Relaxed structures: amorphous SiO2/HfO2 with an oxide layer of 75% Ge and 25% Sn

Each slab has the added oxide between SiO2 below and HfO2 above. Learned potentials melted, quenched and relaxed it. DFT then relaxed only its middle, for up to 12 steps.

A slab (Ge6Hf24O112Si24Sn2), relaxed in r2SCAN:
168
Lattice="10.5 0 0 0 10.5 0 0 0 29" pbc="T T F"
O 7.79 6.24 5.203
O 10.41 6.859 5.193
O 4.939 6.402 5.254
O 6.233 4.165 5.428
O 9.533 4.225 5.533
O 2.525 7.428 5.578
O 0.733 9.463 5.564
O 2.498 0.951 5.743
O 10.414 1.648 5.849
O 7.831 2.153 5.825
Si 6.339 5.727 5.758
Si 9.263 5.832 5.785
Si 0.988 7.881 5.913
O 5.089 1.95 5.987
Si 1.001 0.464 6.191
Si 6.422 2.822 6.295
Si 9.294 2.764 6.259
Si 3.802 6.824 6.37
Si 3.625 1.691 6.654
O 2.949 3.075 7.141
O 4.55 7.909 7.335
O 3.467 5.588 7.403
O 6.349 5.993 7.365
O 9.305 6.053 7.41
O 0.857 7.606 7.516
O 0.977 0.293 7.796
O 1.061 4.887 7.752
O 7.126 8.416 7.839
O 3.947 0.714 7.888
O 9.174 3.035 7.882
O 6.599 3.22 7.882
Si 2.572 4.368 8.015
Si 0.24 6.236 8.145
Si 5.906 7.375 8.07
O 9.079 9.995 8.528
O 6.504 0.295 8.633
Si 7.905 3.385 8.859
Si 7.565 9.588 8.858
Si 10.483 0.25 9.052
Si 4.951 0.447 9.113
O 0.142 1.81 9.541
O 3.081 3.991 9.461
O 5.646 7.193 9.661
O 7.691 4.697 9.793
O 0.09 6.303 9.771
O 4.634 9.57 9.907
O 8.008 2.195 10.046
O 4.661 1.639 10.177
O 7.242 9.102 10.381
O 0.531 9.996 10.358
Si 5.705 8.546 10.577
Si 0.733 2.251 10.98
Si 2.73 4.315 10.985
O 1.169 3.819 11.125
O 3.059 5.877 11.155
O 2.106 1.42 11.259
Si 10.149 6.577 11.332
Si 7.566 4.93 11.415
Si 3.688 1.775 11.459
O 9.897 8.141 11.523
Si 8.365 2.166 11.634
O 8.778 5.901 11.779
Si 0.571 9.222 11.772
O 3.681 3.36 11.894
O 2.066 8.527 11.854
O 9.954 2.012 11.956
O 6.168 5.486 11.989
O 5.355 8.344 12.112
O 7.821 3.559 12.235
Ge 2.359 6.903 12.384
O 7.596 1.022 12.518
O 0.765 6.173 12.478
O 4.269 0.8 12.59
Sn 5.451 6.777 13.231
O 0.27 9.903 13.2
O 3.534 6.717 13.663
Ge 7.056 1.242 14.152
Sn 4.163 1.154 14.471
O 5.7 2.448 14.536
O 2.445 2.091 14.63
O 6.067 10.349 14.604
O 6.48 7.452 14.746
O 9.253 7.709 14.774
Hf 10.485 9.186 15.066
O 1.651 8.284 15.337
O 8.021 1.773 15.463
O 0.363 3.392 15.51
Si 1.264 2.048 15.697
O 7.283 4.936 15.65
O 2.206 5.599 15.678
O 0.289 0.736 15.769
O 3.762 10.326 15.832
Hf 8.057 6.747 15.967
Hf 5.6 8.96 16.041
O 4.303 7.514 16.146
Ge 0.826 4.831 16.336
Ge 2.625 7.211 16.297
Hf 6.766 3.191 16.384
O 9.896 5.797 16.738
O 7.246 8.315 17.099
O 9.811 9.168 17.122
O 1.817 2.01 17.27
O 4.971 1.971 17.384
Hf 3.554 0.547 17.784
O 8.138 3.19 17.83
O 5.582 4.31 17.753
Hf 0.033 0.479 17.876
O 5.016 9.659 17.894
O 2.272 7.265 18.006
O 1.05 4.588 18.07
O 1.76 9.986 18.059
O 8.073 6.162 18.29
O 8.556 0.402 18.544
Ge 9.893 5.584 18.627
Ge 6.514 5.444 18.7
Hf 8.586 8.882 18.839
O 5.379 6.679 19.002
O 10.212 7.209 19.197
O 0.013 1.879 19.344
O 3.257 1.723 19.425
Hf 5.001 2.917 19.352
Hf 1.682 3.09 19.398
Hf 1.464 8.438 19.377
Hf 8.351 2.26 19.532
Hf 5.1 8.489 19.512
O 6.492 1.703 19.773
O 10.326 9.621 19.802
O 3.302 4.21 19.914
O 9.983 4.375 19.902
O 6.868 9.227 19.898
O 3.283 9.287 19.95
O 6.728 4.297 19.982
O 1.506 3.058 21.562
O 5.003 3.056 21.562
O 8.504 3.057 21.563
O 1.502 8.307 21.564
O 5.005 8.307 21.566
O 8.504 8.307 21.566
O 1.506 0.332 21.758
O 5.007 0.331 21.758
O 8.504 0.331 21.763
O 1.508 5.582 21.755
O 5.004 5.582 21.759
O 8.505 5.58 21.762
Hf 3.255 4.468 22.047
Hf 6.754 4.469 22.047
Hf 10.256 4.468 22.046
Hf 3.255 9.719 22.047
Hf 10.255 9.718 22.05
Hf 6.755 9.718 22.052
Hf 1.506 1.804 23.145
Hf 5.006 1.803 23.146
Hf 8.505 1.803 23.147
Hf 1.507 7.052 23.145
Hf 5.005 7.053 23.148
Hf 8.506 7.053 23.148
O 3.255 3.096 23.518
O 6.751 3.095 23.518
O 10.256 3.095 23.516
O 3.251 8.346 23.517
O 6.754 8.345 23.523
O 10.255 8.343 23.52
O 3.256 0.656 23.572
O 6.754 0.656 23.577
O 10.256 0.655 23.573
O 3.256 5.905 23.574
O 6.753 5.906 23.572
O 10.258 5.903 23.571

A slab (Ge6Hf24O112Si24Sn2), relaxed in r2SCAN:
168
Lattice="10.5 0 0 0 10.5 0 0 0 29" pbc="T T F"
O 7.074 5.351 5.186
O 8.519 3.264 5.257
O 4.987 6.878 5.346
O 9.658 9.838 5.377
O 0.181 1.954 5.525
O 0.359 4.674 5.537
O 10.15 7.222 5.548
O 5.812 2.971 5.624
O 2.232 6.563 5.615
O 7.643 7.976 5.626
O 3.707 4.437 5.66
Si 6.57 6.749 5.836
Si 9.993 3.36 5.948
Si 7.146 3.866 5.854
Si 3.713 6.039 6.008
Si 0.732 6.16 6.117
Si 9.18 8.419 6.053
Si 0.029 0.477 6.177
O 3.584 1.677 6.269
Si 4.358 3.107 6.358
O 1.559 10.446 6.385
Si 2.772 0.63 7.227
O 6.54 6.491 7.424
O 7.267 3.893 7.479
O 9.779 0.637 7.621
O 9.819 3.483 7.56
O 3.912 6.239 7.612
O 0.684 6.24 7.747
O 9.44 8.628 7.672
O 3.672 9.899 7.829
O 4.418 3.445 7.928
Si 8.556 4.02 8.434
Si 5.299 6.483 8.436
O 2.139 1.494 8.455
Si 9.726 9.904 8.698
O 8.817 5.601 8.757
Si 10.38 6.139 9.139
O 5.139 7.955 9.105
Si 4.254 9.296 9.185
Si 4.57 3.801 9.496
O 5.403 5.235 9.51
O 0.554 10.247 9.577
O 8.285 3.082 9.714
O 8.472 10.067 9.707
Si 1.219 1.266 9.775
O 0.262 7.608 9.847
O 5.117 10.492 9.776
O 0.231 2.517 10.004
O 3.081 4.082 10.08
O 2.915 9.072 10.115
O 0.617 5.103 10.179
O 5.157 2.56 10.4
O 2.614 6.653 10.514
Si 1.704 7.988 10.577
Si 2.127 5.138 10.808
Si 9.38 2.76 10.887
Si 5.335 1.031 10.989
O 2.034 1.22 11.147
Si 8.268 0.064 11.253
O 6.838 0.76 11.485
O 9.247 1.309 11.618
O 9.201 4.02 11.862
O 1.432 8.647 12.02
O 4.426 0.502 12.236
O 8.604 9.289 12.181
Sn 2.63 10.216 12.198
O 2.286 4.972 12.433
O 8.553 6.556 12.371
Si 8.855 5.082 13.042
O 6.461 8.019 12.967
Si 8.063 7.979 12.978
O 3.739 7.126 13.428
Si 3.266 5.597 13.598
O 10.466 2.812 13.808
O 10.225 5.426 13.875
O 4.484 4.634 13.966
O 7.638 4.57 13.979
O 2.062 10.463 14.043
Hf 5.257 7.918 14.505
O 8.568 8.155 14.537
Sn 0.908 1.353 14.656
Ge 0.7 4.209 14.691
O 2.182 5.638 14.92
O 2.187 2.914 15.014
O 5.574 9.789 15.097
O 8.082 0.889 15.224
Hf 6.072 4.53 15.245
O 5.48 2.233 15.35
O 6.09 6.499 15.495
O 0.725 7.98 15.528
Ge 6.341 0.732 15.624
Ge 9.535 7.869 15.923
O 3.532 8.011 16.044
Ge 2.043 7.01 16.137
O 0.084 0.834 16.323
O 0.16 4.226 16.309
Hf 3.625 2.502 16.402
O 3.422 0.467 16.634
Ge 8.908 0.54 16.752
O 4.486 4.245 16.795
O 9.249 6.585 17.016
O 6.971 4.307 17.104
O 9.016 9.225 17.053
O 6.773 0.577 17.339
Ge 3.474 9.381 17.309
O 1.779 6.182 17.663
O 2.144 2.931 17.823
O 2.026 8.805 18.028
Hf 0.679 4.343 18.184
Hf 7.856 5.722 18.187
O 4.519 2.227 18.33
O 4.991 9.241 18.271
O 5.634 6.129 18.411
O 9.128 0.842 18.53
O 9.178 4.1 18.473
Hf 5.474 4.04 18.669
Hf 5.647 0.731 19.12
O 7.645 7.62 19.113
Hf 8.832 9.174 19.164
O 6.867 2.393 19.394
Hf 1.632 7.374 19.481
Hf 5.464 7.65 19.557
Hf 2.666 2.354 19.675
Hf 8.889 2.564 19.658
O 0.518 2.755 19.699
O 0.512 5.622 19.776
O 3.577 7.489 19.835
O 0.115 8.746 19.837
O 3.692 0.488 19.887
O 3.723 4.106 19.879
O 7.176 4.854 19.892
O 7.176 10.093 19.924
O 1.988 1.212 21.474
O 5.493 1.209 21.474
O 8.99 1.212 21.477
O 1.987 6.463 21.476
O 5.492 6.459 21.471
O 8.993 6.46 21.471
O 1.991 3.933 21.671
O 5.491 3.932 21.664
O 8.992 3.932 21.673
O 1.99 9.185 21.673
O 5.492 9.181 21.667
O 8.99 9.183 21.668
Hf 0.241 5.048 21.959
Hf 3.741 5.047 21.955
Hf 7.242 5.046 21.954
Hf 0.239 10.299 21.96
Hf 3.741 10.297 21.956
Hf 7.241 10.299 21.958
Hf 1.991 2.461 23.06
Hf 5.491 2.461 23.057
Hf 8.99 2.461 23.064
Hf 1.99 7.711 23.061
Hf 5.491 7.709 23.057
Hf 8.99 7.71 23.057
O 0.24 1.166 23.435
O 3.74 1.164 23.429
O 7.241 1.166 23.433
O 0.238 6.416 23.434
O 3.743 6.414 23.43
O 7.242 6.415 23.427
O 0.241 3.609 23.487
O 3.742 3.606 23.482
O 7.237 3.609 23.484
O 0.238 8.859 23.485
O 3.741 8.856 23.484
O 7.239 8.857 23.484

A slab (Ge6Hf24O112Si24Sn2), relaxed in r2SCAN:
168
Lattice="10.5 0 0 0 10.5 0 0 0 29" pbc="T T F"
O 1.726 0.815 5.162
O 8.563 4.352 5.215
O 8.873 7.211 5.295
O 9.904 9.843 5.283
O 4.494 1.259 5.36
O 7.326 1.817 5.486
O 9.898 2.016 5.52
O 2.766 3.223 5.543
Si 0.227 0.651 5.824
O 5.592 3.574 5.767
O 6.58 5.995 5.824
Si 2.967 1.622 5.854
Si 8.563 2.838 5.901
Si 8.208 5.837 5.871
Si 5.797 2.002 6.028
O 1.761 5.754 6.048
Si 9.53 8.482 6.11
Si 2.728 4.519 6.497
Si 5.654 4.928 6.632
O 0.451 7.987 6.664
O 4.114 5.325 6.758
Si 1.43 6.865 7.199
O 8.553 8.902 7.324
O 0.432 0.506 7.439
O 2.876 1.287 7.448
O 8.64 5.703 7.442
O 8.455 3.114 7.515
O 5.712 1.647 7.599
O 2.737 7.598 7.829
O 2.188 3.916 7.912
O 6.353 4.644 8.079
Si 7.969 4.474 8.289
Si 1.719 0.686 8.423
O 0.811 6.047 8.451
O 6.681 10.021 8.742
Si 8.082 9.222 8.821
Si 5.904 0.9 9.037
O 2.12 9.756 9.005
Si 1.495 4.739 9.12
Si 2.645 8.288 9.297
O 7.903 7.795 9.563
O 9.032 10.178 9.725
O 1.616 1.557 9.804
O 8.251 4.706 9.815
O 0.305 3.961 9.878
O 4.719 0.242 9.965
O 4.115 8.23 9.968
O 6.555 1.962 10.098
O 2.572 5.262 10.258
O 1.62 7.644 10.396
Si 4.882 9.355 10.834
Si 7.648 7.879 11.167
Si 1.901 6.328 11.315
O 6.323 8.8 11.302
Si 9.342 10.149 11.336
Si 1.278 1.256 11.378
Si 7.82 4.872 11.354
O 0.43 10.39 11.437
Si 0.053 4.022 11.494
Si 6.085 2.527 11.558
O 6.464 4.091 11.642
O 4.471 2.498 11.761
O 7.573 6.403 11.781
O 8.877 8.678 11.843
O 0.665 5.476 11.947
O 0.623 2.6 11.996
O 9.053 4.133 12.086
O 8.689 0.824 12.189
O 4.197 9.59 12.267
O 2.415 0.904 12.495
O 2.663 6.928 12.621
O 6.551 1.807 12.922
Ge 3.947 2.628 13.419
O 2.66 3.806 13.373
Si 3.36 10.386 13.352
Ge 7.964 1.206 13.811
O 0.392 8.542 13.798
Ge 1.969 7.809 13.948
O 4.087 1.016 14.275
O 2.852 9.255 14.407
O 9.113 2.343 14.523
O 8.369 10.034 14.496
O 4.316 6.367 14.736
O 4.717 3.364 14.864
Sn 3.095 4.844 15.018
O 1.696 6.539 15.185
Sn 10.197 9.678 15.261
O 6.779 1.208 15.373
O 0.896 0.828 15.578
O 9.737 5.188 15.747
Hf 10.105 3.22 15.943
O 6.476 8.146 15.938
O 1.548 3.835 15.973
O 6.855 4.927 16.176
Ge 0.285 6.433 16.322
Hf 5.56 6.427 16.262
Hf 5.201 1.948 16.364
Hf 7.137 9.903 16.416
O 10.22 8.062 16.544
O 3.697 4.956 16.934
O 9.188 10.369 16.877
O 3.25 1.872 17.04
Ge 1.738 1.023 17.109
O 5.53 0.221 17.399
O 8.889 3.172 17.535
Ge 7.469 4.189 17.626
O 0.844 2.398 17.911
O 6.093 2.989 17.922
O 1.012 5.924 17.881
Hf 2.293 4.106 18.032
O 1.46 10.097 18.097
O 5.31 6.511 18.217
O 7.461 9.445 18.406
O 7.93 5.47 18.729
Hf 9.386 9.613 18.725
O 4.084 8.77 19.185
O 3.54 3.569 19.388
O 9.49 7.73 19.405
Hf 5.73 9.834 19.541
O 9.33 0.834 19.641
Hf 6.348 6.215 19.747
O 4.068 0.75 19.823
Hf 0.357 6.478 19.804
Hf 2.621 9.811 19.805
Hf 0.033 2.325 19.864
Hf 5.184 2.577 19.889
O 0.886 4.377 19.985
O 6.548 1.046 20.308
O 1.438 1.088 20.34
O 1.589 7.943 20.28
O 6.289 4.282 20.371
O 6.583 8.078 20.372
O 0.053 2.702 21.939
O 5.303 2.702 21.945
O 0.051 6.203 21.94
O 5.301 6.204 21.945
O 0.051 9.701 21.94
O 5.3 9.703 21.946
O 2.582 2.703 22.138
O 7.83 2.704 22.142
O 2.58 6.202 22.139
O 7.829 6.206 22.143
O 2.579 9.703 22.139
O 7.828 9.704 22.142
Hf 1.468 0.953 22.423
Hf 6.717 0.954 22.43
Hf 1.469 4.451 22.423
Hf 6.719 4.454 22.429
Hf 1.467 7.952 22.423
Hf 6.715 7.954 22.432
Hf 4.054 2.701 23.529
Hf 9.306 2.703 23.527
Hf 4.052 6.201 23.529
Hf 9.305 6.203 23.526
Hf 4.051 9.702 23.53
Hf 9.304 9.702 23.526
O 0.099 0.954 23.894
O 5.348 0.952 23.902
O 0.1 4.451 23.894
O 5.349 4.452 23.899
O 0.099 7.953 23.897
O 5.347 7.953 23.904
O 2.907 0.954 23.952
O 8.159 0.954 23.955
O 2.908 4.453 23.953
O 8.16 4.455 23.954
O 2.906 7.953 23.951
O 8.159 7.955 23.955

A slab (Ge6Hf24O112Si24Sn2), relaxed in r2SCAN:
168
Lattice="10.5 0 0 0 10.5 0 0 0 29" pbc="T T F"
O 9.453 1.031 5.191
O 2.692 1.472 5.203
O 0.976 9.902 5.183
O 3.265 4.152 5.425
O 4.354 6.725 5.449
O 9.105 8.671 5.389
O 3.424 9.337 5.376
O 8.498 3.562 5.572
Si 9.963 10.041 5.702
O 0.69 3.065 5.821
Si 2.359 10.477 5.798
O 5.934 4.643 5.861
O 8.193 6.123 5.916
Si 9.647 2.476 5.986
Si 2.338 2.895 5.953
Si 4.397 5.188 6.064
Si 4.208 8.184 6.196
Si 7.524 4.675 6.301
Si 8.807 7.499 6.522
O 5.645 8.907 6.474
O 9.979 10.101 7.324
O 2.252 0.192 7.43
O 10.143 7.243 7.386
O 9.347 2.107 7.549
O 2.799 2.696 7.51
O 3.351 7.867 7.549
O 3.961 5.355 7.632
O 7.769 8.031 7.629
O 7.481 0.161 7.676
Si 6.704 9.219 7.659
O 7.533 4.379 7.887
Si 9.003 0.622 8.106
Si 2.952 1.328 8.374
Si 3.072 6.487 8.384
O 1.5 6.109 8.518
O 4.458 0.77 8.638
Si 10.456 6.582 8.812
O 6.028 9.277 9.143
O 9.311 5.502 9.213
Si 8.384 4.16 9.271
O 9.377 0.555 9.66
O 2.23 1.522 9.783
O 9.564 3.16 9.829
O 3.596 6.926 9.893
Si 5.133 10.427 9.86
O 10.366 7.687 9.992
O 7.131 3.589 10.202
O 5.91 1.109 10.724
Si 9.558 1.791 10.688
O 4.032 9.543 10.682
Si 3.455 8.052 11.075
Si 1.957 2.199 11.198
O 2.088 3.801 11.168
Si 6.854 2.352 11.253
Si 0.409 7.432 11.493
O 1.88 8.142 11.522
O 0.418 1.744 11.574
O 8.289 1.722 11.66
O 0.433 5.813 11.686
O 2.887 1.56 12.358
Si 1.456 4.75 12.37
O 4.162 7.656 12.493
O 6.324 3.052 12.594
O 10.005 8.058 12.68
O 2.606 5.645 13.014
O 0.809 3.691 13.398
O 0.655 10.438 13.464
O 4.894 0.374 13.712
Si 3.715 1.475 13.753
Ge 3.118 7.113 13.843
Hf 0.561 1.847 14.128
O 4.311 2.918 14.131
Si 5.866 3.324 14.101
O 6.688 8.538 14.08
Ge 0.133 8.934 14.068
O 9.139 1.691 14.376
O 5.917 4.895 14.497
O 1.505 7.821 14.649
Ge 5.334 9.471 14.667
O 2.578 1.26 14.867
O 3.799 8.623 14.858
O 6.609 2.442 15.254
O 3.616 6.163 15.279
O 9.448 9.042 15.395
O 8.527 6.328 15.595
Si 5.064 5.58 15.693
Ge 8.227 2.059 15.772
Sn 7.603 8.113 15.813
O 0.82 2.385 16.121
O 1.074 10.186 16.184
O 5.886 6.87 16.327
O 6.058 9.76 16.269
O 8.9 3.572 16.439
Hf 2.422 8.543 16.517
Ge 2.122 1.155 16.677
Ge 8.549 5.252 16.909
O 3.441 10.191 16.916
O 4.9 4.619 16.986
O 8.587 0.975 17.081
Hf 9.922 9.899 17.513
O 8.463 8.425 17.632
O 3.308 1.963 17.817
Sn 0.073 3.198 18.013
O 1.701 4.316 17.967
O 7.16 5.303 18.05
O 3.502 7.712 18.112
O 0.987 8.57 18.058
O 0.854 1.178 18.247
O 9.714 5.165 18.216
Hf 5.122 10.171 18.209
O 6.051 1.482 18.271
Hf 5.353 6.535 18.379
Hf 4.9 3.227 18.622
O 6.048 8.431 18.56
O 8.964 2.964 19.301
O 4.239 5.197 19.32
O 8.929 10.229 19.383
O 3.603 10.153 19.558
Hf 7.644 1.419 19.651
Hf 2.339 4.773 19.744
Hf 2.202 8.483 19.695
Hf 7.793 8.478 19.692
Hf 2.325 1.339 19.755
Hf 8.184 5.121 19.843
O 8.96 6.883 20.039
O 3.643 2.921 20.073
O 6.457 3.222 20.093
O 1.089 3.099 20.198
O 6.452 6.53 20.151
O 1.544 6.617 20.181
O 6.455 10.236 20.179
O 1.184 10.122 20.287
O 2.353 1.393 21.846
O 7.604 1.393 21.848
O 2.353 4.887 21.844
O 7.603 4.889 21.849
O 2.352 8.392 21.841
O 7.601 8.39 21.847
O 5.075 1.388 22.036
O 10.325 1.396 22.042
O 5.075 4.885 22.041
O 10.324 4.891 22.04
O 5.074 8.387 22.038
O 10.324 8.392 22.042
Hf 0.943 3.144 22.33
Hf 6.193 3.137 22.329
Hf 0.938 6.641 22.326
Hf 6.189 6.637 22.329
Hf 0.94 10.143 22.328
Hf 6.191 10.138 22.328
Hf 3.607 1.387 23.429
Hf 8.856 1.392 23.433
Hf 3.604 4.885 23.43
Hf 8.855 4.889 23.433
Hf 3.602 8.386 23.427
Hf 8.852 8.39 23.432
O 2.312 3.141 23.805
O 7.561 3.141 23.805
O 2.308 6.642 23.797
O 7.558 6.644 23.804
O 2.309 10.138 23.801
O 7.559 10.141 23.804
O 4.754 3.134 23.855
O 10.004 3.143 23.858
O 4.749 6.635 23.853
O 10 6.639 23.855
O 4.751 10.137 23.851
O 10.001 10.142 23.853

A slab (Ge6Hf24O112Si24Sn2), relaxed in r2SCAN:
168
Lattice="10.5 0 0 0 10.5 0 0 0 29" pbc="T T F"
O 9.097 1.572 5.118
O 8.231 4.339 5.206
O 7.171 6.848 5.208
O 8.261 9.441 5.263
O 0.413 10.182 5.507
Si 9.341 0.075 5.769
Si 8.939 3.014 5.91
O 5.529 4.785 5.878
Si 7.1 5.345 5.888
Si 7.196 8.347 5.896
O 5.653 8.899 5.913
O 3.192 10.084 5.859
O 5.599 0.946 6.092
O 2.897 3.779 6.331
O 10.487 3.394 6.421
Si 4.717 10.113 6.479
Si 1.708 10.411 6.491
O 1.726 1.472 6.929
O 7.702 2.66 6.933
Si 4.393 4.19 6.937
Si 1.526 3.075 6.995
Si 6.295 1.896 7.23
O 9.164 0.213 7.387
O 7.541 5.536 7.448
O 7.702 8.119 7.425
O 5.116 2.912 7.632
O 1.435 9.415 7.747
O 4.487 10.1 8.088
O 4.138 5.215 8.169
O 6.744 0.899 8.422
Si 7.386 6.855 8.392
O 1.603 3.578 8.528
Si 8.28 0.438 8.707
O 5.848 6.997 8.891
Si 1.513 9.48 9.34
O 8.977 1.662 9.493
Si 4.758 5.959 9.461
Si 4.318 10.226 9.671
O 8.248 6.61 9.754
O 8.111 9.711 9.767
O 0.948 0.386 9.938
Si 1.196 3.998 10.012
O 0.633 8.297 9.973
O 2.987 9.372 9.97
O 4.076 1.273 10.114
O 3.657 6.85 10.217
O 10.126 3.807 10.311
O 1.469 5.533 10.366
O 5.524 9.568 10.464
O 5.288 4.886 10.591
Si 9.304 2.515 10.808
O 2.212 3.11 10.886
Si 7.033 9.573 11.012
Si 3.309 2.025 11.323
Si 2.57 6.291 11.27
Si 8.256 6.883 11.374
Si 0.922 0.551 11.566
Si 0.51 8.164 11.595
O 8.001 2.886 11.685
O 7.25 8.11 11.671
O 10.334 1.713 11.809
O 9.726 7.281 11.856
O 7.191 0.239 12.076
O 2.415 0.916 12.116
Si 4.692 4.473 12.069
O 1.846 7.429 12.14
O 4.438 2.857 12.162
O 0.45 9.655 12.243
O 3.315 5.287 12.289
O 7.88 5.663 12.377
Sn 7.582 1.752 13.244
O 5.637 4.879 13.301
Si 7.172 5.114 13.722
O 0.022 4.036 13.908
O 9.265 1.204 14.099
O 7.653 3.648 14.357
O 10.363 7.051 14.546
Ge 10.493 2.398 14.589
O 1.566 1.769 14.663
O 6.838 0.718 14.803
Ge 0.463 5.454 14.873
O 5.771 8.436 14.89
O 7.432 6.06 15.046
O 2.149 5.626 15.208
O 4.044 0.246 15.267
O 2.007 8.67 15.427
Ge 5.606 10.12 15.441
O 8.418 8.778 15.749
Hf 2.086 0.182 15.756
Ge 7.04 7.635 15.851
O 10.496 10.211 15.942
Hf 3.075 7.116 16.13
O 9.686 2.383 16.182
O 4.843 6.242 16.245
Hf 10.423 8.241 16.153
Hf 8.56 0.506 16.342
O 9.979 5.216 16.347
Hf 8.353 3.861 16.538
O 7.239 2.142 17
O 6.35 9.923 17.044
O 2.144 0.468 17.625
O 1.629 7.145 17.579
O 6.957 7.288 17.598
O 4.05 8.338 17.718
O 6.872 4.508 17.771
O 9.652 7.615 17.933
O 4.44 4.143 18.112
Sn 5.424 5.967 18.107
O 9.2 0.424 18.162
O 1.515 4.27 18.178
Hf 5.611 2.518 18.252
O 4.71 0.743 18.431
O 9.283 3.941 18.375
Hf 0.079 5.655 18.394
Ge 5.167 9.519 18.543
O 3.843 6.267 19.378
Hf 2.562 7.84 19.431
Hf 2.743 0.747 19.497
Hf 2.876 4.388 19.485
Hf 8.167 7.87 19.475
Ge 10.205 0.18 19.576
Hf 7.844 4.423 19.643
O 6.414 9.045 19.691
O 0.745 1.642 19.792
O 3.53 2.527 19.791
O 9.094 6.028 19.837
O 1.189 9.531 19.838
O 6.573 2.724 19.9
O 6.49 5.963 19.902
O 3.775 9.446 19.875
O 1.335 6.085 19.998
O 9.17 9.388 20.198
O 2.38 0.667 21.618
O 7.632 0.675 21.625
O 2.382 4.171 21.619
O 7.633 4.165 21.625
O 2.382 7.669 21.623
O 7.631 7.669 21.624
O 5.104 0.67 21.814
O 10.353 0.669 21.814
O 5.104 4.168 21.818
O 10.355 4.17 21.816
O 5.105 7.669 21.819
O 10.353 7.67 21.817
Hf 0.969 2.42 22.1
Hf 6.222 2.419 22.11
Hf 0.97 5.92 22.106
Hf 6.219 5.918 22.108
Hf 0.969 9.42 22.104
Hf 6.219 9.421 22.105
Hf 3.633 0.668 23.204
Hf 8.885 0.669 23.208
Hf 3.632 4.167 23.206
Hf 8.885 4.168 23.209
Hf 3.634 7.668 23.207
Hf 8.884 7.669 23.208
O 2.339 2.42 23.573
O 4.78 2.417 23.632
O 7.59 2.422 23.588
O 10.033 2.418 23.629
O 2.339 5.92 23.581
O 4.78 5.918 23.632
O 7.59 5.92 23.581
O 10.031 5.919 23.632
O 2.339 9.423 23.579
O 4.78 9.419 23.629
O 7.589 9.423 23.579
O 10.031 9.419 23.632
